Relaxed structures from a DFT study of O on As's site in AlAs (F-43m)

They can include metastable forms and reference structures, such as a clean host or a free molecule. Learned potentials proposed many of the starting structures, and made any amorphous part.

A periodic cell (Al128As127O, charge +1), relaxed in DD-r2SCAN (12.1% exact exchange):
256
Lattice="-11.335 11.335 11.335 11.335 -11.335 11.335 11.335 11.335 -11.335" pbc="T T T"
Al 11.688 8.646 -8.645
Al 8.501 11.303 -8.498
As 10.056 9.908 -7.205
As 7.107 7.098 -7.098
As 12.792 7.1 -7.099
As 7.1 12.743 -7.088
Al 5.685 5.674 -5.673
Al 11.338 5.687 -5.687
Al 8.578 8.508 -5.738
Al 5.675 11.333 -5.666
As 7.086 4.251 -4.25
As 12.749 4.263 -4.263
As 4.262 7.083 -4.254
As 9.929 7.093 -4.262
As 7.133 9.911 -4.296
As 4.256 12.755 -4.248
Al 5.697 8.502 -2.858
Al 5.672 2.83 -2.829
Al 11.331 2.84 -2.84
Al 16.987 2.841 -2.841
Al 2.843 5.67 -2.828
Al 8.506 5.672 -2.841
Al 14.162 5.664 -2.826
Al 11.339 8.505 -2.832
Al 2.839 11.335 -2.833
Al 8.505 11.332 -2.839
Al 5.663 14.177 -2.829
Al 2.826 17.073 -2.756
As 7.077 1.409 -1.409
As 12.749 1.422 -1.422
As 18.403 1.422 -1.421
As 4.247 4.235 -1.408
As 15.58 4.25 -1.411
As 9.912 4.25 -1.418
As 1.422 7.088 -1.418
As 7.087 7.078 -1.419
As 12.748 7.085 -1.412
As 4.268 9.913 -1.433
As 9.917 9.916 -1.415
As 1.418 12.75 -1.417
As 7.084 12.753 -1.422
As 4.241 15.597 -1.405
As 1.427 18.541 -1.278
Al 5.655 -0.004 0.004
Al 11.335 0.003 -0.002
Al 16.987 0.001 0
Al 2.836 2.834 0.032
Al 8.495 2.829 0.003
Al 14.163 2.833 0.004
Al -0.001 5.683 0
Al 5.668 5.659 0.002
Al 11.329 5.664 0.003
Al 2.844 8.505 -0.004
Al 8.501 8.495 0.001
Al 5.67 11.333 -0.005
Al 2.829 14.167 0.005
Al 0.004 17.014 0.004
As 7.078 -1.421 1.422
As 12.755 -1.414 1.414
As 18.409 -1.415 1.415
As 4.129 1.279 1.427
As 9.919 1.417 1.419
As 15.581 1.418 1.423
As 7.038 4.201 1.425
As 1.415 4.26 1.415
As 12.749 4.25 1.421
As -1.419 7.088 1.423
As 4.254 7.083 1.415
As 9.901 7.066 1.422
As 1.413 9.915 1.414
As 7.084 9.915 1.415
As 4.25 12.747 1.413
As -1.418 12.75 1.419
As 1.421 15.591 1.422
As -1.279 18.541 1.427
O 1.751 -1.752 1.752
Al 2.689 -0.353 2.69
Al 11.337 -2.83 2.83
Al 16.995 -2.836 2.836
Al 8.502 -0.005 2.83
Al 14.164 0.004 2.845
Al 0.031 2.834 2.837
Al 5.596 2.756 2.827
Al 11.335 2.833 2.84
Al 16.999 2.829 2.844
Al 8.476 5.637 2.833
Al -2.829 5.67 2.844
Al 2.836 5.674 2.836
Al 14.169 5.664 2.836
Al -0.005 8.505 2.845
Al 5.67 8.499 2.834
Al 11.33 8.491 2.83
Al -2.834 11.335 2.84
Al 2.829 11.333 2.83
Al 8.501 11.332 2.828
Al 0.004 14.167 2.83
Al 5.67 14.161 2.828
Al -2.757 17.073 2.827
Al 5.695 -2.858 2.858
Al 2.857 16.975 2.858
As 1.427 1.279 4.129
As 12.757 -4.245 4.246
As 4.235 -1.457 4.236
As 7.072 1.405 4.242
As -1.408 4.235 4.247
As 4.236 4.227 4.237
As 4.245 9.913 4.246
As 9.916 9.912 4.247
As 7.085 12.746 4.246
As -1.406 15.597 4.242
As 7.106 -4.266 4.266
As 9.922 -1.413 4.251
As 15.587 -1.415 4.255
As 12.757 1.433 4.269
As 9.915 4.248 4.257
As 15.586 4.254 4.263
As -4.255 7.083 4.263
As 1.414 7.083 4.255
As 7.08 7.072 4.252
As 12.749 7.081 4.252
As -1.434 9.913 4.269
As 1.412 12.747 4.251
As -4.248 12.754 4.257
As 4.265 15.563 4.266
Al 5.647 -0.004 5.648
Al 2.826 2.756 5.597
Al 5.673 -5.673 5.674
Al 11.332 -5.655 5.655
Al 2.857 -2.858 5.696
Al 8.508 -2.827 5.671
Al 14.17 -2.834 5.671
Al 0.004 -0.004 5.656
Al 11.337 0.005 5.671
Al -2.83 2.83 5.673
Al 8.493 2.829 5.663
Al 14.167 2.858 5.698
Al 5.661 5.649 5.662
Al -5.674 5.674 5.686
Al 0.001 5.659 5.669
Al 11.336 5.667 5.676
Al -2.859 8.502 5.698
Al 2.834 8.499 5.671
Al 8.506 8.492 5.665
Al -5.667 11.333 5.676
Al -0.006 11.333 5.671
Al 5.655 11.337 5.655
Al -2.829 14.177 5.663
Al 2.827 14.161 5.671
As 1.424 4.201 7.039
As 7.087 -7.088 7.088
As 12.765 -7.067 7.067
As 4.265 -4.265 7.107
As 9.923 -4.246 7.085
As 1.421 -1.421 7.079
As 7.071 -1.415 7.072
As 12.755 -1.414 7.085
As -1.409 1.409 7.077
As 4.241 1.405 7.073
As 9.917 1.422 7.085
As 7.084 4.248 7.085
As -4.251 4.251 7.087
As 12.759 4.296 7.134
As -7.099 7.098 7.108
As -1.42 7.078 7.087
As 4.251 7.072 7.081
As 9.927 7.088 7.1
As -4.297 9.911 7.134
As 1.414 9.915 7.085
As 7.066 9.905 7.067
As -7.088 12.743 7.1
As 4.245 12.746 7.085
As -1.423 12.753 7.085
Al 11.312 -8.453 8.454
Al 8.493 -5.652 8.494
Al 5.67 -2.827 8.509
Al 11.338 -2.828 8.502
Al 2.83 -0.005 8.503
Al 8.494 0.004 8.495
Al 0.003 2.829 8.496
Al 5.663 2.829 8.494
Al 11.338 2.839 8.506
Al 2.832 5.637 8.477
Al -2.842 5.672 8.506
Al 8.505 5.662 8.506
Al 0 8.495 8.502
Al 5.664 8.492 8.507
Al 11.366 8.498 8.501
Al -8.499 11.303 8.501
Al -2.84 11.332 8.506
Al 2.828 11.332 8.502
Al 8.453 11.358 8.454
Al -5.739 8.508 8.579
As 12.771 -9.875 9.876
As 9.913 -7.069 9.914
As 7.085 -4.246 9.924
As 4.25 -1.413 9.923
As 9.913 -1.415 9.913
As 1.418 1.417 9.92
As 7.084 1.422 9.917
As 4.256 4.248 9.916
As -1.418 4.25 9.913
As 9.926 4.258 9.926
As -4.263 7.093 9.93
As 1.422 7.066 9.902
As 7.1 7.088 9.927
As -1.416 9.916 9.918
As 4.246 9.912 9.917
As 9.875 9.899 9.876
As -7.206 9.908 10.057
Al 10.997 -10.998 10.998
Al 8.453 -8.453 11.312
Al 5.655 -5.655 11.333
Al 2.829 -2.83 11.337
Al 8.501 -2.828 11.339
Al -0.003 0.003 11.336
Al 5.67 0.005 11.338
Al 11.332 0 11.333
Al -2.841 2.841 11.332
Al 2.839 2.833 11.336
Al 8.505 2.839 11.338
Al -5.688 5.687 11.339
Al 0.002 5.664 11.33
Al 5.675 5.667 11.337
Al -2.833 8.505 11.34
Al 2.829 8.491 11.331
Al 8.501 8.498 11.367
Al -8.646 8.646 11.688
As 1.42 4.25 12.75
As -1.413 7.084 12.748
As 9.875 -9.875 12.771
As 7.066 -7.067 12.765
As 4.245 -4.245 12.757
As 1.413 -1.414 12.756
As 7.084 -1.414 12.755
As -1.422 1.422 12.75
As 4.268 1.433 12.757
As -4.264 4.263 12.75
As 7.133 4.296 12.76
As -7.1 7.1 12.793
As 4.252 7.081 12.75
Al 5.67 -2.834 14.171
Al 2.844 0.004 14.165
Al 0.003 2.833 14.163
Al 5.697 2.858 14.168
Al -2.827 5.664 14.163
Al 2.836 5.664 14.169
As 4.254 -1.415 15.587
As 1.422 1.418 15.582
As -1.412 4.25 15.581
As 4.262 4.254 15.587
Al 2.836 -2.836 16.996
Al -0.001 0.001 16.987
Al -2.842 2.841 16.987
Al 2.843 2.829 17
As 1.415 -1.415 18.41
As -1.422 1.422 18.404

A periodic cell (Al128As127O, net moment 1 μB), relaxed in DD-r2SCAN (12.1% exact exchange):
256
Lattice="-11.335 11.335 11.335 11.335 -11.335 11.335 11.335 11.335 -11.335" pbc="T T T"
Al 11.692 8.653 -8.653
Al 8.529 11.334 -8.518
As 10.053 9.908 -7.208
As 7.108 7.1 -7.1
As 12.783 7.095 -7.095
As 7.1 12.743 -7.091
Al 5.687 5.677 -5.677
Al 11.34 5.686 -5.686
Al 8.582 8.515 -5.744
Al 5.678 11.337 -5.671
As 7.086 4.252 -4.251
As 12.749 4.26 -4.26
As 4.261 7.083 -4.255
As 9.928 7.094 -4.264
As 7.132 9.911 -4.297
As 4.256 12.754 -4.249
Al 5.697 8.503 -2.86
Al 5.666 2.832 -2.832
Al 11.331 2.839 -2.839
Al 16.991 2.837 -2.837
Al 2.84 5.664 -2.833
Al 8.505 5.674 -2.843
Al 14.163 5.664 -2.826
Al 11.339 8.506 -2.836
Al 2.839 11.336 -2.834
Al 8.505 11.333 -2.843
Al 5.661 14.179 -2.829
Al 2.819 17.08 -2.753
As 7.073 1.409 -1.409
As 12.751 1.421 -1.421
As 18.404 1.424 -1.424
As 4.243 4.234 -1.407
As 9.911 4.251 -1.418
As 15.58 4.251 -1.412
As 1.421 7.083 -1.417
As 7.085 7.079 -1.419
As 12.747 7.085 -1.413
As 4.267 9.913 -1.433
As 9.917 9.917 -1.417
As 1.417 12.752 -1.417
As 7.084 12.753 -1.423
As 4.24 15.599 -1.407
As 1.426 18.543 -1.281
Al 5.646 -0.005 0.005
Al 11.335 0.003 -0.002
Al 17.002 0 0
Al 2.816 2.805 0.001
Al 8.491 2.829 0.002
Al 14.167 2.832 0.004
Al -0.001 5.668 0
Al 5.663 5.656 -0.002
Al 11.329 5.665 0.003
Al 2.842 8.501 -0.006
Al 8.501 8.496 0
Al 5.67 11.333 -0.005
Al 2.829 14.171 0.005
Al 0.004 17.023 0.005
As 7.076 -1.422 1.422
As 12.756 -1.413 1.413
As 18.428 -1.413 1.413
As 4.126 1.281 1.427
As 9.918 1.418 1.418
As 15.586 1.418 1.422
As 1.412 4.242 1.413
As 7.037 4.203 1.424
As 12.75 4.251 1.421
As -1.418 7.083 1.422
As 4.25 7.079 1.415
As 9.901 7.067 1.423
As 1.412 9.914 1.413
As 7.084 9.914 1.416
As 4.249 12.748 1.412
As -1.418 12.752 1.418
As 1.421 15.593 1.422
As -1.282 18.543 1.427
O 1.834 -1.834 1.835
Al 2.681 -0.358 2.682
Al 11.337 -2.829 2.829
Al 17.008 -2.826 2.827
Al 8.499 -0.005 2.83
Al 14.168 0.006 2.843
Al 0.001 2.805 2.817
Al 5.59 2.753 2.82
Al 11.334 2.834 2.839
Al 17.005 2.833 2.84
Al 8.474 5.638 2.833
Al -2.833 5.664 2.84
Al 2.826 5.661 2.827
Al 14.168 5.667 2.839
Al -0.007 8.501 2.843
Al 5.667 8.496 2.833
Al 11.328 8.493 2.834
Al -2.834 11.336 2.839
Al 2.828 11.332 2.829
Al 8.502 11.331 2.832
Al 0.004 14.171 2.83
Al 5.67 14.161 2.829
Al -2.753 17.08 2.82
Al 5.686 -2.858 2.858
Al 2.857 16.983 2.858
As 1.426 1.281 4.127
As 12.756 -4.244 4.244
As 4.239 -1.449 4.24
As 9.922 -1.412 4.25
As 7.071 1.407 4.241
As -1.408 4.234 4.244
As 4.234 4.226 4.235
As 4.243 9.913 4.244
As 1.412 12.748 4.25
As 7.083 12.747 4.246
As -1.407 15.599 4.241
As 7.104 -4.264 4.265
As 15.59 -1.415 4.251
As 12.757 1.433 4.268
As 9.915 4.249 4.256
As 15.587 4.255 4.262
As -4.256 7.083 4.262
As 1.414 7.079 4.251
As 7.079 7.073 4.252
As 12.749 7.084 4.256
As -1.434 9.913 4.268
As 9.917 9.913 4.252
As -4.25 12.754 4.256
As 4.264 15.565 4.265
Al 0.004 -0.005 5.647
Al 5.648 -0.006 5.649
Al 2.819 2.753 5.59
Al 5.674 -5.674 5.675
Al 11.336 -5.657 5.658
Al 2.857 -2.858 5.687
Al 8.508 -2.829 5.671
Al 14.173 -2.833 5.668
Al 11.337 0.005 5.671
Al -2.832 2.832 5.667
Al 8.491 2.829 5.661
Al 14.167 2.86 5.697
Al 5.658 5.648 5.658
Al -5.677 5.677 5.687
Al -0.003 5.656 5.664
Al 11.332 5.671 5.679
Al -2.861 8.503 5.697
Al 2.833 8.496 5.668
Al 8.502 8.495 5.671
Al -5.672 11.337 5.679
Al -0.006 11.333 5.671
Al 5.657 11.333 5.658
Al -2.83 14.179 5.662
Al 2.828 14.161 5.671
As 1.423 4.203 7.038
As 7.087 -7.088 7.088
As 12.755 -7.071 7.071
As 4.264 -4.264 7.105
As 9.922 -4.246 7.084
As 1.421 -1.422 7.077
As 7.074 -1.414 7.075
As 12.755 -1.415 7.085
As -1.41 1.409 7.073
As 4.24 1.407 7.071
As 9.916 1.423 7.084
As 7.083 4.248 7.083
As -4.252 4.252 7.087
As 12.758 4.297 7.133
As -7.101 7.1 7.109
As -1.42 7.079 7.086
As 4.252 7.073 7.08
As 9.927 7.091 7.101
As -4.298 9.911 7.133
As 1.415 9.914 7.085
As 7.07 9.915 7.071
As -7.092 12.743 7.101
As 4.245 12.747 7.084
As -1.424 12.753 7.084
Al 11.317 -8.476 8.477
Al 8.497 -5.657 8.498
Al 5.67 -2.829 8.509
Al 11.339 -2.832 8.503
Al 2.829 -0.005 8.499
Al 8.495 0.003 8.496
Al 0.001 2.829 8.492
Al 5.661 2.829 8.492
Al 11.336 2.843 8.506
Al 2.832 5.638 8.475
Al -2.844 5.674 8.506
Al 8.503 5.668 8.503
Al -0.001 8.496 8.501
Al 5.67 8.495 8.502
Al 11.336 8.518 8.53
Al -8.519 11.334 8.53
Al -2.844 11.333 8.506
Al 2.832 11.331 8.503
Al 8.476 11.353 8.477
Al -5.745 8.515 8.582
As 12.725 -9.888 9.888
As 9.911 -7.07 9.911
As 7.083 -4.246 9.923
As 4.249 -1.412 9.922
As 9.913 -1.416 9.914
As 1.417 1.418 9.918
As 7.084 1.423 9.917
As 4.256 4.249 9.916
As -1.419 4.251 9.912
As 9.925 4.262 9.926
As -4.264 7.094 9.928
As 1.422 7.067 9.902
As 7.1 7.091 9.928
As -1.417 9.917 9.918
As 4.251 9.913 9.918
As 9.888 9.945 9.888
As -7.209 9.908 10.054
Al 11.285 -11.285 11.285
Al 8.476 -8.476 11.317
Al 5.657 -5.657 11.337
Al 2.828 -2.829 11.338
Al 8.502 -2.832 11.339
Al -0.003 0.003 11.335
Al 5.67 0.005 11.338
Al 11.332 0 11.332
Al -2.839 2.839 11.332
Al 2.839 2.834 11.335
Al 8.505 2.843 11.337
Al -5.686 5.686 11.341
Al 0.002 5.665 11.33
Al 5.678 5.671 11.333
Al -2.836 8.506 11.34
Al 2.833 8.493 11.329
Al 8.529 8.518 11.336
Al -8.654 8.653 11.693
As 9.888 -9.888 12.726
As -4.261 4.261 12.75
As -1.413 7.085 12.747
As 7.07 -7.071 12.756
As 4.243 -4.244 12.757
As 1.412 -1.413 12.757
As 7.084 -1.415 12.756
As -1.422 1.421 12.751
As 4.267 1.433 12.758
As 1.42 4.251 12.751
As 7.132 4.297 12.759
As -7.096 7.095 12.784
As 4.255 7.084 12.75
Al 5.667 -2.833 14.174
Al 2.842 0.006 14.169
Al 0.004 2.832 14.167
Al 5.697 2.86 14.168
Al -2.827 5.664 14.164
Al 2.838 5.667 14.168
As 4.25 -1.415 15.591
As 1.421 1.418 15.587
As -1.413 4.251 15.581
As 4.261 4.255 15.587
Al 2.826 -2.826 17.009
Al -0.001 0 17.002
Al -2.838 2.837 16.992
Al 2.84 2.833 17.006
As 1.412 -1.413 18.428
As -1.424 1.424 18.405

A periodic cell (Al128As127O, charge -1), relaxed in DD-r2SCAN (12.1% exact exchange):
256
Lattice="-11.335 11.335 11.335 11.335 -11.335 11.335 11.335 11.335 -11.335" pbc="T T T"
Al 11.324 8.523 -8.491
As 7.088 7.084 -7.075
As 12.74 7.12 -7.069
As 9.899 9.931 -7.067
As 7.071 12.755 -7.07
Al 5.667 5.677 -5.652
Al 11.341 5.674 -5.669
Al 8.489 8.51 -5.645
Al 5.652 11.34 -5.645
Al 11.296 11.342 -5.625
Al 8.485 14.169 -5.642
As 15.595 7.054 -4.294
As 4.252 7.098 -4.219
As 9.914 7.084 -4.246
As 7.063 9.923 -4.221
As 9.855 12.74 -4.186
As 4.248 12.756 -4.22
As 7.072 15.575 -4.218
Al 14.172 5.664 -2.857
Al 8.501 5.661 -2.835
Al 5.657 8.528 -2.776
Al 11.321 8.508 -2.825
Al 5.641 14.174 -2.771
Al 8.4 11.347 -2.73
Al 2.838 11.379 -2.746
As 4.244 15.684 -1.463
As 4.249 4.234 -1.425
As 9.928 4.239 -1.429
As 15.59 4.254 -1.428
As 7.082 7.068 -1.411
As 12.752 7.079 -1.427
As 9.898 9.919 -1.402
As 4.251 9.951 -1.321
As 6.924 12.71 -1.247
As 1.586 12.866 -1.248
Al 16.992 0.005 -0.006
Al 22.661 0.005 -0.004
Al 2.823 2.822 -0.01
Al 8.514 2.823 -0.007
Al 14.176 2.836 -0.008
Al 19.823 2.83 -0.008
Al 5.666 5.646 0.003
Al 11.344 5.656 -0.005
Al 2.827 8.464 -0.006
Al 8.505 8.476 0.006
Al 14.166 8.497 -0.004
Al 11.311 11.341 0.017
Al 0.088 11.379 0.005
Al 8.436 14.177 0.025
Al 5.515 11.295 0.338
Al 3.1 14.368 0.267
As 1.411 -1.405 1.418
As 7.09 -1.41 1.421
As 18.402 -1.405 1.421
As 4.25 1.413 1.417
As 9.929 1.411 1.418
As 15.581 1.418 1.421
As 21.241 1.417 1.418
As 1.408 4.234 1.416
As 7.091 4.231 1.416
As 12.76 4.245 1.418
As -1.386 7.098 1.419
As 4.256 7.058 1.423
As 9.926 7.062 1.42
As 12.746 9.915 1.412
As 1.512 9.951 1.418
As 9.881 12.745 1.422
As -1.387 12.756 1.415
As 6.938 15.488 1.421
As 1.37 15.684 1.41
As 4.245 18.42 1.412
As 7.114 9.851 1.462
O 4.568 12.011 1.735
Al 5.014 13.889 2.181
Al 3.171 11.295 2.682
Al 17 -2.835 2.841
Al 2.825 0.003 2.847
Al 8.511 -0.003 2.843
Al 14.166 -0.01 2.839
Al 19.821 0.008 2.843
Al -0.01 2.826 2.842
Al 5.676 2.82 2.843
Al 11.35 2.822 2.84
Al 17.001 2.839 2.838
Al 2.836 5.646 2.833
Al 8.516 5.637 2.838
Al -2.819 5.677 2.834
Al 14.171 5.67 2.837
Al 0.057 8.528 2.824
Al 11.325 8.503 2.834
Al -2.812 11.34 2.818
Al 0.062 14.174 2.808
Al -2.819 17.003 2.838
Al 5.7 8.437 2.866
Al 8.443 11.356 2.876
Al 2.811 17.019 2.859
As 6.881 12.822 4.048
As 1.586 12.71 4.091
As 4.254 15.488 4.105
As 1.423 7.068 4.248
As -1.387 9.923 4.23
As 9.905 9.921 4.246
As -4.236 12.755 4.238
As -1.385 15.575 4.239
As 12.743 -4.25 4.265
As 4.254 -1.41 4.257
As 9.924 -1.419 4.267
As 15.582 -1.422 4.264
As 1.393 1.409 4.275
As 7.106 1.416 4.273
As 12.761 1.409 4.265
As -1.426 4.242 4.262
As 4.249 4.23 4.258
As 9.933 4.232 4.26
As 15.587 4.254 4.26
As 7.11 7.032 4.277
As -4.242 7.084 4.254
As 12.749 7.088 4.25
As 4.295 9.85 4.281
Al 8.372 14.119 5.539
Al 0.103 11.347 5.567
Al 5.709 11.356 5.609
Al 2.858 14.177 5.603
Al 5.63 16.925 5.572
Al 8.489 -2.852 5.656
Al 2.831 -2.821 5.679
Al 14.162 -2.827 5.694
Al 5.676 -0.003 5.678
Al 11.349 -0.005 5.697
Al 2.826 2.823 5.681
Al 8.537 2.82 5.704
Al 14.175 2.834 5.686
Al 5.671 5.637 5.683
Al -5.663 5.668 5.683
Al -0.002 5.661 5.668
Al 11.338 5.664 5.673
Al -2.812 8.51 5.656
Al 2.84 8.476 5.671
Al 8.505 8.498 5.672
Al 11.314 11.342 5.658
Al -2.809 14.169 5.652
As -1.353 12.74 7.022
As 4.255 12.745 7.047
As 9.853 12.766 7.019
As 7.063 15.571 7.04
As 9.914 -4.253 7.081
As 1.408 -1.408 7.101
As 7.1 -1.42 7.091
As 12.775 -1.395 7.134
As 4.251 1.411 7.096
As 9.976 1.428 7.143
As 1.404 4.239 7.095
As 7.093 4.232 7.1
As 12.756 4.258 7.092
As -1.413 7.084 7.081
As 4.253 7.062 7.093
As 9.921 7.084 7.088
As -4.234 9.931 7.066
As 1.431 9.919 7.064
As 7.08 9.921 7.072
As -4.24 15.577 7.076
As 1.431 15.573 7.055
Al 8.482 -5.684 8.469
Al 14.16 -5.686 8.492
Al 5.669 -2.856 8.478
Al 11.337 -2.836 8.504
Al 2.828 0.002 8.517
Al 8.53 -0.005 8.515
Al -0.024 2.831 8.52
Al 5.673 2.822 8.516
Al -2.836 5.674 8.508
Al 2.828 5.656 8.511
Al 8.506 5.664 8.504
Al 14.158 5.718 8.473
Al -5.658 8.523 8.49
Al 0.008 8.508 8.488
Al 5.667 8.503 8.492
Al 11.328 8.521 8.495
Al -2.792 11.342 8.463
Al 2.85 11.341 8.478
Al 8.491 11.342 8.481
Al -5.66 14.161 8.492
Al 0.018 14.166 8.478
Al 5.655 14.165 8.472
Al 11.427 2.834 8.594
As 9.9 -7.092 9.902
As 12.744 -4.277 9.911
As 7.098 -4.25 9.91
As 4.256 -1.431 9.909
As 9.967 -1.395 9.942
As 1.405 1.417 9.932
As 7.098 1.409 9.928
As -1.446 4.239 9.933
As 4.252 4.245 9.927
As 9.925 4.258 9.923
As -4.236 7.12 9.907
As 1.406 7.079 9.919
As 7.083 7.088 9.915
As 12.742 7.118 9.909
As -7.084 9.93 9.913
As -1.401 9.927 9.91
As 4.245 9.915 9.913
As 9.905 9.934 9.911
As -4.227 12.744 9.895
As 1.43 12.751 9.907
As 7.071 12.754 9.906
Al 5.673 -5.665 11.327
Al 11.325 -5.686 11.327
Al 8.527 -2.827 11.329
Al 5.672 -0.01 11.333
Al 2.826 2.836 11.343
Al 8.519 2.834 11.342
Al -5.643 5.684 11.313
Al -0.024 5.664 11.339
Al 5.67 5.67 11.338
Al 11.306 5.718 11.325
Al -8.497 8.509 11.339
Al -2.822 8.514 11.333
Al 2.829 8.497 11.333
Al 8.483 8.523 11.333
Al -5.655 11.338 11.327
Al 0.015 11.337 11.33
As 4.253 -4.252 12.749
As 7.097 -1.422 12.749
As 4.254 1.418 12.748
As 7.089 -7.077 12.753
As 1.405 4.254 12.757
As 7.093 4.255 12.754
As -1.461 7.054 12.762
As 4.248 7.084 12.755
As 9.895 7.122 12.757
As 1.407 9.904 12.757
Al -2.929 5.59 14.132
Al 5.675 -2.835 14.166
Al 2.827 0.005 14.159
Al -0.03 2.83 14.157
Al 5.671 2.839 14.168
Al 2.825 5.67 14.175
Al -5.678 8.498 14.159
Al -0.024 8.479 14.171
As 4.255 -1.405 15.569
As 1.404 1.419 15.572
As -1.461 4.236 15.565
As 4.252 4.258 15.591
As -4.269 7.069 15.568
Al 2.831 -2.812 16.985
Al 5.676 0.008 16.988
Al 2.825 2.83 16.99
Al -0.033 5.651 16.984
As 4.255 -4.213 18.397
As 1.409 -1.401 18.407
As 4.251 1.417 18.407
As 1.4 4.243 18.402
Al 2.829 0.005 19.828
Al -0.042 2.824 19.794
As 1.393 1.421 21.23
